Relaxed structures from a DFT study of a C dangling bond (backed by three C, a C on a Si site of the top layer) near the interface of SiO2 on the polar faces of 4H-SiC (model 4)

They can include metastable forms and reference structures, such as a clean host or a free molecule. Learned potentials proposed many of the starting structures, and made any amorphous part.

A reaction's end (C92H8O62Si118, charge +1, net moment 1 μB), relaxed in r2SCAN:
280
Lattice="11.0972 0 0 -0.4268 11.089 0 -0.2095 -0.4619 25.8273" pbc="T T T"
C 8.885 4.122 0.643
C 10.214 9.213 0.554
C 1.644 0.393 0.709
C 9.738 1.123 0.717
C 6.713 1.918 0.688
C 0.761 3.329 0.711
C 7.176 9.963 0.679
C 4.18 10.667 0.741
C 3.768 2.575 0.829
C 5.921 4.716 0.809
C 2.946 5.535 0.778
C -0.044 6.279 0.762
C 8.046 7.032 0.789
C 5.071 7.737 0.825
C 2.182 8.562 0.764
Si 6.315 0.153 1.251
Si 0.351 1.608 1.341
Si 8.451 2.373 1.294
Si 10.593 4.569 1.339
Si 1.68 6.789 1.301
Si 9.769 7.521 1.306
Si 0.804 9.748 1.308
Si 8.92 10.459 1.251
Si 3.348 0.842 1.372
Si 2.478 3.818 1.352
Si 7.628 5.305 1.369
Si 4.645 6.007 1.359
Si 6.771 8.239 1.378
Si 5.445 3.057 1.513
Si 3.842 8.972 1.511
C 6.351 0.13 3.196
C 0.364 1.6 3.235
C 8.472 2.351 3.212
C 10.603 4.559 3.237
C 1.663 6.792 3.22
C 9.765 7.526 3.218
C 0.796 9.727 3.216
C 8.912 10.463 3.181
C 3.355 0.848 3.266
C 2.491 3.815 3.256
C 7.625 5.296 3.263
C 4.657 6.019 3.265
C 6.777 8.259 3.266
C 3.811 8.988 3.348
C 5.478 3.062 3.35
Si 9.75 1.105 3.835
Si -0.052 6.293 3.843
Si 10.184 9.241 3.844
Si 7.203 9.988 3.842
Si 1.642 0.365 3.862
Si 6.781 1.835 3.88
Si 3.76 2.575 3.906
Si 0.784 3.326 3.865
Si 8.904 4.064 3.869
Si 5.926 4.801 3.907
Si 2.932 5.544 3.86
Si 8.062 7.027 3.869
Si 5.087 7.745 3.91
Si 2.076 8.501 3.878
Si 4.23 10.729 3.889
C 9.751 1.105 5.743
C -0.058 6.286 5.742
C 10.183 9.245 5.744
C 7.201 9.988 5.749
C 1.646 0.369 5.758
C 6.78 1.84 5.777
C 3.776 2.58 5.787
C 0.787 3.323 5.757
C 8.905 4.058 5.764
C 5.926 4.802 5.788
C 2.93 5.545 5.754
C 8.055 7.022 5.764
C 5.075 7.756 5.789
C 2.072 8.505 5.765
C 4.223 10.727 5.778
Si 8.055 0.613 6.399
Si 5.071 1.355 6.408
Si 2.067 2.098 6.393
Si 10.181 2.826 6.391
Si 7.205 3.566 6.405
Si 4.21 4.311 6.387
Si 1.219 5.05 6.371
Si 9.334 5.786 6.381
Si 6.348 6.526 6.405
Si 3.357 7.27 6.387
Si 0.363 8.011 6.381
Si 8.477 8.753 6.378
Si 5.5 9.491 6.399
Si 2.507 10.231 6.387
Si 10.606 10.969 6.378
C -0.061 -0.112 8.279
C 8.051 0.615 8.31
C 5.072 1.352 8.314
C 2.074 2.108 8.291
C 10.182 2.824 8.302
C 7.205 3.568 8.315
C 4.214 4.307 8.277
C 1.219 5.05 8.263
C 9.328 5.784 8.28
C 6.335 6.526 8.3
C 3.356 7.269 8.28
C 0.361 8.013 8.282
C 8.472 8.752 8.28
C 5.498 9.492 8.306
C 2.508 10.233 8.285
Si 1.652 0.383 8.89
Si 9.754 1.1 8.935
Si 6.776 1.847 8.936
Si 3.789 2.588 8.897
Si 0.789 3.339 8.912
Si 8.918 4.064 8.929
Si 5.913 4.796 8.905
Si 2.928 5.535 8.875
Si -0.059 6.275 8.884
Si 8.043 7.021 8.889
Si 5.056 7.769 8.914
Si 2.078 8.504 8.892
Si 10.178 9.255 8.893
Si 7.206 9.981 8.932
Si 4.211 10.712 8.932
C 2.931 5.522 10.749
C 1.657 0.397 10.766
C 9.746 1.095 10.849
C 3.8 2.585 10.8
C 0.786 3.344 10.815
C 8.921 4.068 10.844
C 5.907 4.794 10.818
C -0.056 6.274 10.765
C 8.035 7.02 10.764
C 5.052 7.774 10.814
C 2.076 8.5 10.777
C 10.182 9.261 10.778
C 7.207 9.983 10.842
C 4.21 10.709 10.848
C 6.778 1.848 10.867
Si 9.76 7.518 11.334
Si 3.357 0.871 11.429
Si 0.364 1.61 11.415
Si 5.489 3.074 11.406
Si 2.507 3.804 11.409
Si 7.622 5.299 11.412
Si 4.609 6.048 11.388
Si 1.658 6.757 11.36
Si 6.772 8.255 11.431
Si 0.805 9.758 11.365
Si 6.348 0.108 11.478
Si 8.496 2.349 11.49
Si 10.624 4.589 11.498
Si 3.752 8.982 11.483
Si 8.913 10.448 11.517
C 1.693 6.694 13.206
C 9.751 7.512 13.155
C 0.844 9.804 13.211
C 0.347 1.613 13.275
C 2.623 3.658 13.333
C 7.573 5.279 13.296
C 4.576 6.069 13.259
C 6.775 8.239 13.328
C 6.345 0.092 13.38
C 3.385 1.049 13.373
C 8.474 2.358 13.416
C 5.231 3.003 13.511
C 10.643 4.608 13.514
C 3.725 8.997 13.465
C 3.696 2.56 13.611
C 8.917 10.413 13.555
Si 8.105 7.025 13.832
Si 1.651 0.419 13.887
Si 5.822 4.905 13.879
Si 2.923 5.465 13.892
Si 5.074 7.743 13.943
Si 1.896 8.429 13.945
Si 9.792 1.099 14.017
Si 6.82 1.751 14.021
Si 0.844 3.282 13.985
Si 8.861 4.115 14.044
Si -0.001 6.481 13.953
Si 10.35 9.106 13.955
Si 4.177 10.766 13.999
Si 7.144 9.917 14.079
H 5.439 3.086 14.609
C 0.378 8.016 15.167
O 8.421 6.975 15.443
O 1.48 0.443 15.53
O 5.672 4.953 15.509
O 2.825 5.438 15.517
O 10.047 1.216 15.647
O 6.958 1.881 15.641
O 0.87 3.023 15.623
O 5.342 7.527 15.557
O 4.253 10.687 15.635
O 8.573 4.348 15.66
O 6.758 9.855 15.699
Si 0.462 1.541 16.201
H 0.38 8.072 16.249
Si 8.441 5.747 16.513
Si 5.595 6.242 16.533
Si 5.445 10.201 16.638
Si 2.884 5.487 17.133
Si 6.739 1.834 17.256
O 7.028 6.04 17.314
O 9.772 5.732 17.408
O 5.527 2.862 17.528
O 1.425 6.08 17.53
O 4.287 6.272 17.485
O 6.262 0.345 17.594
O 0.563 1.464 17.782
O 4.861 9.174 17.763
O 3.2 4.095 17.89
O 8.029 2.036 18.217
Si -0.036 6.2 18.251
Si 4.479 3.413 18.636
O -0.361 7.758 18.572
O 10.501 10.378 19.142
Si 0.243 0.868 19.249
Si 4.582 9.586 19.328
O 3.944 -0.294 19.476
O 3.778 2.248 19.455
O 5.41 4.294 19.649
O 0.033 5.227 19.561
Si -0.017 8.945 19.62
O 1.587 8.993 19.742
O 10.12 1.77 19.834
Si 8.503 1.971 19.791
O 5.975 9.948 19.999
O 1.6 0.93 20.128
Si 3.219 0.953 20.196
O 2.236 6.452 20.224
O 4.027 8.329 20.188
O 7.93 3.381 20.39
Si 2.521 8.003 20.62
O 7.929 0.758 20.711
Si 6.444 3.888 20.849
Si 1.075 5.44 20.768
O 8.281 9.293 20.942
O -0.509 8.475 21.091
Si 7.069 10.336 21.082
O 1.809 4.142 21.407
O 5.809 2.595 21.578
O 8.568 6.753 21.714
O 3.657 1.082 21.759
Si 9.161 8.257 21.8
O 6.537 5.144 21.858
O 0.389 6.165 22.042
O 2.138 8.204 22.197
Si 4.583 2.163 22.517
O 6.55 10.071 22.598
Si 7.483 6.108 22.74
O 3.803 3.516 22.944
Si 2.454 4.367 22.901
Si 1.388 7.017 23.031
O 2.617 5.949 23.297
O 6.63 7.378 23.369
O 9.19 8.553 23.407
Si 6.245 8.946 23.73
O 5.213 1.542 23.883
O 8.23 5.178 23.882
O 4.638 9.036 23.948
O 7.66 2.55 24.047
O 2.97 -0.338 24.143
O 0.981 1.43 24.108
O 10.127 3.273 24.091
O 1.492 3.918 24.093
O -0.016 10.055 24.073
O 0.335 7.463 24.18
Si 10.378 8.676 24.515
Si 8.654 3.738 24.573
Si 1.47 0.006 24.678
Si 0.474 2.849 24.691
Si 6.277 2.278 24.86
Si 3.466 9.631 24.874
O 7.04 9.463 25.051
O 5.744 3.838 25.218
O 2.454 8.333 25.203
H 9.535 0.673 25.444
H 2.773 5.082 25.515
H -0.257 5.8 25.494
H 7.797 6.57 25.525
H 3.625 2.126 25.562
H 4.802 7.282 25.56

A reaction's end (C92H8O62Si118, charge +1, net moment 1 μB), relaxed in r2SCAN:
280
Lattice="11.0972 0 0 -0.4268 11.089 0 -0.2095 -0.4619 25.8273" pbc="T T T"
C 8.884 4.12 0.644
C 10.212 9.212 0.554
C 1.644 0.392 0.709
C 9.737 1.122 0.718
C 6.712 1.916 0.688
C 0.761 3.328 0.711
C 7.175 9.963 0.682
C 4.18 10.665 0.741
C 3.768 2.574 0.829
C 5.921 4.715 0.809
C 2.946 5.533 0.778
C -0.044 6.278 0.762
C 8.046 7.031 0.789
C 5.07 7.736 0.825
C 2.182 8.56 0.763
Si 6.315 0.151 1.251
Si 0.35 1.607 1.34
Si 8.45 2.371 1.294
Si 10.593 4.568 1.338
Si 1.68 6.787 1.301
Si 9.769 7.519 1.305
Si 0.803 9.746 1.306
Si 8.919 10.457 1.253
Si 3.348 0.84 1.371
Si 2.478 3.816 1.351
Si 7.628 5.303 1.369
Si 4.644 6.006 1.359
Si 6.77 8.238 1.378
Si 5.445 3.055 1.513
Si 3.841 8.971 1.51
C 6.35 0.128 3.196
C 0.364 1.598 3.234
C 8.471 2.349 3.212
C 10.603 4.558 3.236
C 1.663 6.79 3.22
C 9.765 7.524 3.218
C 0.796 9.725 3.215
C 8.912 10.461 3.182
C 3.355 0.846 3.266
C 5.477 3.06 3.35
C 2.491 3.813 3.255
C 7.625 5.294 3.263
C 4.657 6.018 3.265
C 6.776 8.257 3.265
C 3.81 8.986 3.348
Si 9.75 1.104 3.835
Si -0.052 6.291 3.842
Si 10.184 9.239 3.844
Si 7.202 9.986 3.842
Si 1.642 0.362 3.861
Si 6.78 1.833 3.88
Si 3.759 2.574 3.905
Si 0.783 3.325 3.864
Si 8.904 4.062 3.868
Si 5.925 4.799 3.906
Si 2.933 5.542 3.86
Si 8.062 7.025 3.867
Si 5.086 7.744 3.909
Si 2.076 8.499 3.878
Si 4.229 10.727 3.889
C 9.752 1.104 5.742
C -0.057 6.284 5.742
C 10.183 9.243 5.744
C 7.199 9.985 5.749
C 1.646 0.365 5.757
C 6.779 1.838 5.775
C 3.775 2.578 5.786
C 0.787 3.321 5.756
C 8.906 4.057 5.762
C 5.925 4.8 5.787
C 2.931 5.543 5.754
C 8.056 7.02 5.761
C 5.075 7.756 5.789
C 2.072 8.503 5.766
C 4.223 10.725 5.778
Si 8.055 0.61 6.396
Si 5.07 1.352 6.408
Si 2.065 2.095 6.389
Si 10.181 2.825 6.389
Si 7.206 3.565 6.404
Si 4.21 4.307 6.388
Si 1.22 5.049 6.37
Si 9.335 5.784 6.38
Si 6.349 6.525 6.404
Si 3.359 7.267 6.387
Si 0.363 8.009 6.379
Si 8.476 8.75 6.377
Si 5.499 9.49 6.402
Si 2.508 10.229 6.387
Si 10.606 10.967 6.376
C -0.062 -0.115 8.281
C 8.052 0.611 8.301
C 5.071 1.349 8.313
C 2.07 2.103 8.286
C 10.182 2.824 8.301
C 7.207 3.566 8.308
C 4.214 4.299 8.28
C 1.222 5.048 8.262
C 9.329 5.783 8.279
C 6.336 6.526 8.294
C 3.359 7.265 8.28
C 0.363 8.01 8.281
C 8.471 8.75 8.278
C 5.495 9.492 8.315
C 2.508 10.232 8.29
Si 1.651 0.382 8.883
Si 9.749 1.1 8.929
Si 6.78 1.845 8.934
Si 3.783 2.579 8.896
Si 0.789 3.339 8.908
Si 8.916 4.064 8.929
Si 5.917 4.795 8.906
Si 2.933 5.531 8.877
Si -0.058 6.272 8.883
Si 8.042 7.017 8.889
Si 5.06 7.763 8.917
Si 2.081 8.497 8.888
Si 10.176 9.251 8.887
Si 7.208 9.982 8.932
Si 4.21 10.716 8.935
C 1.648 0.392 10.779
C 9.739 1.096 10.843
C 6.78 1.846 10.839
C 3.785 2.566 10.798
C 0.789 3.347 10.814
C 8.922 4.069 10.842
C 5.909 4.791 10.794
C 2.94 5.518 10.751
C -0.051 6.273 10.764
C 8.036 7.016 10.764
C 5.057 7.768 10.819
C 2.083 8.495 10.773
C 10.179 9.255 10.773
C 7.208 9.983 10.841
C 4.205 10.713 10.881
Si 9.759 7.511 11.332
Si 0.801 9.738 11.345
Si 3.339 0.866 11.398
Si 0.346 1.622 11.398
Si 5.484 3.069 11.435
Si 2.516 3.803 11.409
Si 7.613 5.293 11.418
Si 4.628 6.031 11.399
Si 1.666 6.75 11.358
Si 6.778 8.254 11.434
Si 6.366 0.126 11.482
Si 8.481 2.354 11.488
Si 10.625 4.589 11.496
Si 3.76 8.967 11.486
Si 8.914 10.449 11.513
C 1.71 6.702 13.205
C 9.759 7.506 13.153
C 0.849 9.782 13.188
C 0.321 1.636 13.258
C 2.665 3.672 13.335
C 7.579 5.28 13.303
C 4.613 6.038 13.272
C 6.791 8.249 13.329
C 6.39 0.128 13.383
C 8.454 2.373 13.412
C 5.314 3.033 13.377
C 3.454 1.102 13.502
C 10.668 4.608 13.514
C 3.746 8.978 13.462
C 3.824 2.654 13.611
C 8.935 10.421 13.555
Si 1.5 0.379 13.842
Si 8.108 7.014 13.834
Si 5.829 4.795 13.912
Si 2.951 5.478 13.894
Si 0.014 6.48 13.948
Si 5.107 7.706 13.945
Si 9.746 1.126 14.012
Si 6.736 1.873 14.029
Si 0.879 3.291 13.983
Si 8.871 4.121 14.035
Si 1.913 8.423 13.95
Si 10.344 9.091 13.957
Si 4.291 10.71 13.982
Si 7.166 9.932 14.08
H 3.149 0.951 14.571
C 0.389 8.022 15.164
O 8.439 6.978 15.443
O 1.408 0.4 15.49
O 5.661 4.909 15.536
O 2.816 5.452 15.518
O 10.02 1.251 15.641
O 6.931 1.919 15.649
O 0.908 2.995 15.617
O 5.374 7.507 15.559
O 4.28 10.652 15.62
O 8.604 4.35 15.655
O 6.785 9.86 15.704
Si 0.433 1.539 16.197
H 0.388 8.074 16.246
Si 8.457 5.746 16.508
Si 5.608 6.21 16.529
Si 5.474 10.199 16.646
Si 2.891 5.502 17.135
Si 6.721 1.857 17.254
O 7.045 6.026 17.31
O 9.789 5.738 17.404
O 1.435 6.107 17.532
O 4.299 6.274 17.485
O 6.258 0.358 17.588
O 5.51 2.865 17.574
O 0.57 1.435 17.77
O 4.879 9.181 17.771
O 3.185 4.111 17.904
O 8.018 2.043 18.216
Si -0.027 6.213 18.252
O -0.361 7.769 18.574
Si 4.459 3.431 18.661
O 10.485 10.383 19.152
Si 0.234 0.871 19.25
Si 4.578 9.61 19.328
O 3.93 -0.274 19.453
O 3.745 2.275 19.483
O 0.044 5.237 19.559
Si -0.024 8.952 19.628
O 5.386 4.314 19.676
O 10.119 1.793 19.813
Si 8.498 1.982 19.786
O 1.579 9.008 19.755
O 5.957 9.995 20.014
O 1.587 0.933 20.133
Si 3.207 0.96 20.2
O 2.242 6.467 20.229
O 4.023 8.356 20.194
O 7.918 3.388 20.389
Si 2.52 8.019 20.628
O 7.955 0.764 20.72
Si 1.083 5.45 20.767
Si 6.433 3.891 20.858
O 8.26 9.28 20.938
O 10.578 8.48 21.096
Si 7.07 10.348 21.089
O 1.815 4.151 21.404
O 5.803 2.589 21.578
O 8.566 6.748 21.72
O 3.654 1.069 21.762
Si 9.15 8.255 21.801
O 6.532 5.138 21.878
O 0.392 6.171 22.042
O 2.138 8.211 22.205
Si 4.578 2.156 22.518
O 6.557 10.08 22.607
Si 7.482 6.107 22.748
O 3.797 3.509 22.945
Si 2.454 4.369 22.901
Si 1.389 7.021 23.035
O 2.618 5.952 23.299
O 6.631 7.381 23.373
O 9.185 8.556 23.408
Si 6.247 8.95 23.733
O 5.211 1.539 23.884
O 8.232 5.179 23.89
O 4.64 9.038 23.947
O 7.658 2.55 24.048
O 2.968 -0.34 24.143
O 0.985 1.431 24.108
O 10.125 3.268 24.091
O 1.486 3.922 24.09
O -0.02 10.057 24.073
O 0.332 7.465 24.181
Si 10.374 8.678 24.514
Si 8.653 3.736 24.575
Si 1.469 0.005 24.677
Si 0.474 2.849 24.689
Si 6.275 2.277 24.859
Si 3.466 9.629 24.873
O 7.041 9.465 25.054
O 5.742 3.836 25.219
O 2.455 8.33 25.202
H 9.534 0.671 25.445
H 2.773 5.082 25.515
H -0.257 5.799 25.494
H 7.797 6.568 25.526
H 3.625 2.124 25.562
H 4.801 7.28 25.559

A reaction's end (C92H8O62Si118, charge +1, net moment 1 μB), relaxed in r2SCAN:
280
Lattice="11.0972 0 0 -0.4268 11.089 0 -0.2095 -0.4619 25.8273" pbc="T T T"
C 8.885 4.121 0.64
C 10.215 9.213 0.551
C 1.646 0.392 0.706
C 9.739 1.123 0.714
C 6.713 1.918 0.685
C 0.761 3.328 0.708
C 7.178 9.962 0.672
C 4.182 10.666 0.738
C 3.769 2.575 0.825
C 5.922 4.713 0.804
C 2.948 5.534 0.774
C -0.043 6.278 0.757
C 8.047 7.032 0.785
C 5.071 7.736 0.821
C 2.186 8.561 0.758
Si 6.316 0.155 1.251
Si 0.351 1.609 1.339
Si 8.451 2.374 1.292
Si 2.477 3.817 1.349
Si 10.593 4.569 1.336
Si 1.679 6.789 1.299
Si 9.77 7.522 1.304
Si 0.802 9.749 1.305
Si 8.921 10.46 1.251
Si 3.348 0.842 1.371
Si 7.629 5.306 1.367
Si 4.644 6.008 1.359
Si 6.771 8.24 1.375
Si 5.444 3.056 1.512
Si 3.843 8.974 1.51
C 6.354 0.128 3.193
C 0.366 1.598 3.231
C 8.474 2.349 3.209
C 10.605 4.557 3.233
C 1.665 6.79 3.216
C 9.768 7.524 3.214
C 0.798 9.725 3.211
C 8.915 10.461 3.179
C 3.358 0.846 3.262
C 5.48 3.059 3.347
C 2.493 3.812 3.252
C 7.627 5.294 3.259
C 4.659 6.017 3.261
C 6.779 8.257 3.261
C 3.813 8.986 3.345
Si 9.754 1.103 3.838
Si -0.049 6.289 3.845
Si 10.188 9.237 3.846
Si 7.207 9.984 3.845
Si 1.646 0.361 3.864
Si 6.785 1.832 3.882
Si 3.763 2.572 3.908
Si 0.786 3.323 3.866
Si 8.908 4.06 3.87
Si 5.93 4.796 3.909
Si 2.936 5.54 3.862
Si 8.066 7.023 3.87
Si 5.091 7.741 3.912
Si 2.08 8.497 3.881
Si 4.234 10.725 3.892
C 9.754 1.104 5.741
C 2.932 5.543 5.75
C -0.056 6.284 5.74
C 10.185 9.243 5.741
C 7.204 9.985 5.747
C 1.648 0.365 5.753
C 6.783 1.837 5.772
C 3.777 2.578 5.782
C 0.788 3.321 5.753
C 8.908 4.056 5.76
C 5.928 4.8 5.784
C 8.058 7.02 5.76
C 5.077 7.755 5.785
C 2.074 8.502 5.763
C 4.226 10.724 5.775
Si 8.059 0.609 6.404
Si 5.074 1.351 6.414
Si 2.069 2.094 6.395
Si 10.184 2.823 6.397
Si 7.209 3.562 6.41
Si 4.214 4.307 6.392
Si 1.223 5.046 6.376
Si 9.338 5.782 6.385
Si 6.352 6.522 6.41
Si 3.361 7.265 6.393
Si 0.367 8.008 6.386
Si 8.481 8.749 6.384
Si 5.504 9.487 6.407
Si 2.512 10.228 6.392
Si 10.61 10.966 6.383
C -0.059 -0.114 8.278
C 8.055 0.611 8.304
C 5.074 1.348 8.308
C 2.072 2.104 8.281
C 10.184 2.823 8.302
C 7.209 3.565 8.308
C 4.216 4.304 8.272
C 1.222 5.047 8.262
C 9.33 5.782 8.278
C 6.338 6.524 8.294
C 3.359 7.266 8.28
C 0.365 8.011 8.281
C 8.475 8.75 8.28
C 5.5 9.489 8.307
C 2.511 10.231 8.284
Si 1.655 0.384 8.898
Si 9.753 1.099 8.944
Si 6.779 1.845 8.947
Si 3.785 2.585 8.902
Si 0.791 3.337 8.921
Si 8.916 4.063 8.94
Si 5.915 4.795 8.916
Si 2.933 5.531 8.886
Si -0.058 6.274 8.892
Si 8.043 7.018 8.898
Si 5.06 7.765 8.926
Si 2.081 8.503 8.9
Si 10.18 9.255 8.901
Si 7.208 9.982 8.943
Si 4.214 10.713 8.944
C 1.663 0.394 10.768
C 6.781 1.845 10.843
C 3.792 2.577 10.772
C 0.792 3.342 10.817
C 8.923 4.066 10.844
C 5.91 4.786 10.798
C 2.938 5.514 10.752
C -0.051 6.271 10.765
C 8.038 7.015 10.766
C 5.057 7.765 10.819
C 2.083 8.497 10.777
C 10.186 9.258 10.78
C 7.21 9.982 10.845
C 9.749 1.093 10.85
C 4.213 10.705 10.85
Si 9.76 7.516 11.341
Si 3.366 0.883 11.444
Si 0.367 1.611 11.423
Si 2.522 3.79 11.424
Si 7.61 5.29 11.427
Si 4.623 6.029 11.406
Si 1.666 6.753 11.365
Si 6.774 8.255 11.443
Si 0.81 9.759 11.371
Si 6.351 0.123 11.492
Si 8.484 2.348 11.501
Si 5.469 3.061 11.454
Si 10.626 4.586 11.506
Si 3.76 8.978 11.494
Si 8.913 10.45 11.529
C 1.702 6.698 13.205
C 9.755 7.511 13.158
C 0.852 9.805 13.213
C 0.354 1.614 13.278
C 2.637 3.67 13.324
C 7.572 5.275 13.307
C 4.604 6.029 13.274
C 6.782 8.245 13.331
C 6.351 0.123 13.388
C 3.404 1.032 13.36
C 8.468 2.359 13.421
C 5.316 3.013 13.369
C 10.654 4.609 13.51
C 3.74 8.977 13.467
C 8.921 10.418 13.555
C 3.782 2.576 13.794
Si 8.104 7.013 13.839
Si 1.672 0.422 13.886
Si 5.819 4.773 13.911
Si 2.938 5.461 13.89
Si 5.094 7.705 13.948
Si 1.908 8.425 13.946
Si 9.785 1.11 14.02
Si 6.737 1.86 14.024
Si 0.867 3.285 13.979
Si 8.868 4.112 14.037
Si 0.009 6.479 13.953
Si 10.357 9.103 13.959
Si 4.193 10.756 13.99
Si 7.138 9.937 14.081
H 3.765 2.591 14.887
C 0.389 8.013 15.168
O 8.432 6.973 15.448
O 1.497 0.449 15.53
O 5.646 4.891 15.537
O 2.811 5.435 15.517
O 10.058 1.218 15.649
O 6.922 1.918 15.649
O 0.891 3.023 15.62
O 5.367 7.493 15.559
O 4.246 10.681 15.629
O 8.599 4.344 15.657
O 6.754 9.857 15.701
Si 0.473 1.543 16.197
H 0.391 8.068 16.249
Si 8.448 5.738 16.509
Si 5.598 6.196 16.526
Si 5.441 10.21 16.633
Si 2.882 5.492 17.132
Si 6.712 1.85 17.25
O 7.034 6.011 17.309
O 9.775 5.731 17.412
O 1.429 6.101 17.535
O 4.291 6.261 17.485
O 6.254 0.352 17.592
O 5.496 2.853 17.577
O 0.575 1.463 17.781
O 4.851 9.186 17.762
O 3.174 4.102 17.906
O 8.008 2.048 18.215
Si -0.035 6.207 18.248
O -0.367 7.764 18.575
Si 4.449 3.426 18.662
O 10.486 10.384 19.142
Si 0.232 0.875 19.244
Si 4.571 9.607 19.32
O 3.933 -0.27 19.471
O 3.735 2.281 19.502
O 0.037 5.235 19.561
Si -0.026 8.954 19.618
O 5.381 4.312 19.675
O 1.577 9.006 19.747
O 10.108 1.782 19.82
Si 8.49 1.98 19.78
O 5.959 9.969 20.004
O 1.577 0.926 20.144
Si 3.197 0.96 20.207
O 2.239 6.464 20.234
O 4.019 8.353 20.192
O 7.914 3.387 20.392
Si 2.517 8.019 20.62
O 7.931 0.766 20.715
Si 1.077 5.448 20.764
Si 6.429 3.89 20.853
O 8.265 9.291 20.94
O 10.581 8.484 21.092
Si 7.063 10.346 21.078
O 1.81 4.15 21.408
O 5.8 2.595 21.586
O 8.565 6.754 21.716
O 3.642 1.074 21.773
Si 9.153 8.261 21.794
O 6.53 5.14 21.875
O 0.387 6.169 22.042
O 2.134 8.214 22.201
Si 4.571 2.16 22.518
O 6.551 10.077 22.6
Si 7.482 6.108 22.74
Si 2.451 4.373 22.9
O 3.794 3.513 22.957
Si 1.387 7.021 23.026
O 2.616 5.955 23.301
O 6.634 7.379 23.378
O 9.186 8.557 23.405
Si 6.249 8.948 23.725
O 5.205 1.54 23.887
O 8.233 5.18 23.886
O 7.657 2.549 24.046
O 4.643 9.032 23.952
O 2.97 -0.341 24.142
O 0.99 1.434 24.107
O 10.125 3.265 24.09
O 1.484 3.93 24.094
O -0.02 10.06 24.073
O 0.336 7.467 24.18
Si 10.376 8.678 24.506
Si 8.653 3.738 24.567
Si 1.471 0.007 24.672
Si 0.475 2.851 24.685
Si 6.274 2.277 24.853
Si 3.468 9.63 24.869
O 7.041 9.472 25.05
O 5.746 3.839 25.218
O 2.455 8.332 25.203
H 9.537 0.672 25.441
H 2.775 5.083 25.511
H -0.255 5.8 25.489
H 7.801 6.568 25.521
H 3.626 2.124 25.558
H 4.803 7.28 25.556
